Relaxed point defects in Be3K2Te4 (C222)

Each is one defect in a periodic cell, named by the atoms that it adds and removes. Nearby atoms may have rearranged, and its site needn't be the most stable one. Unless it was free, the lattice is the bulk crystal's, which may come from another functional.

Sb in place of one Te atom (Be18K12SbTe23, charge -1), loosely relaxed in r2SCAN+rVV10:
54
Lattice="0 0 -11.5861 8.6875 7.1824 -5.793 8.6875 -7.1824 -5.793" pbc="T T T"
Be 14.484 -0.016 -20.266
Te 13.024 -1.423 -18.834
Be 8.708 0.014 -17.382
Be 14.463 0.001 -17.377
Sb 10.126 -5.669 -15.954
K 7.262 -3.641 -15.905
Te 10.141 -1.378 -15.93
Te 7.279 1.428 -15.916
Te 13.021 1.431 -15.925
K 10.126 3.65 -15.909
Te 7.201 5.745 -15.913
Be 8.766 -7.112 -14.548
Be 5.82 -0.008 -14.489
Be 8.706 0.007 -14.486
Be 11.571 0.024 -14.477
Be 14.444 -0.005 -14.5
K 10.147 -3.67 -13.084
K 4.353 -3.571 -13.052
Te 13.021 -1.426 -13.059
Te 4.362 1.393 -13.068
K 7.24 3.61 -13.06
Te 7.201 -5.78 -13.028
Te 7.286 -1.426 -13.05
Te 10.107 1.449 -13.04
Te 10.157 5.766 -13.044
Be 8.704 -0.007 -11.585
Be 14.478 -0.029 -11.594
Be 2.85 0.066 -11.516
Te 10.153 -5.805 -10.122
K 7.246 -3.599 -10.125
Te 4.344 -1.422 -10.122
Te 10.123 -1.439 -10.122
Te 7.264 1.402 -10.122
Te 13.055 1.41 -10.123
K 4.315 3.525 -10.114
K 10.133 3.615 -10.127
Te 7.192 5.742 -10.123
Be 2.817 0.097 -8.775
Be 5.787 -0.026 -8.678
Be 8.696 -0.01 -8.688
Be 11.585 -0.004 -8.697
Be 8.683 7.145 -8.688
Te 7.192 -5.791 -7.287
K 4.352 -3.572 -7.261
K 10.143 -3.649 -7.251
Te 10.125 1.43 -7.269
K 7.229 3.602 -7.26
Te 10.162 5.746 -7.271
Te 7.284 -1.433 -7.246
Te 4.358 1.397 -7.235
Be 2.923 -0.029 -5.808
Te 4.358 -1.444 -4.326
K 4.338 3.578 -4.325
Be 2.916 -0.024 -2.887
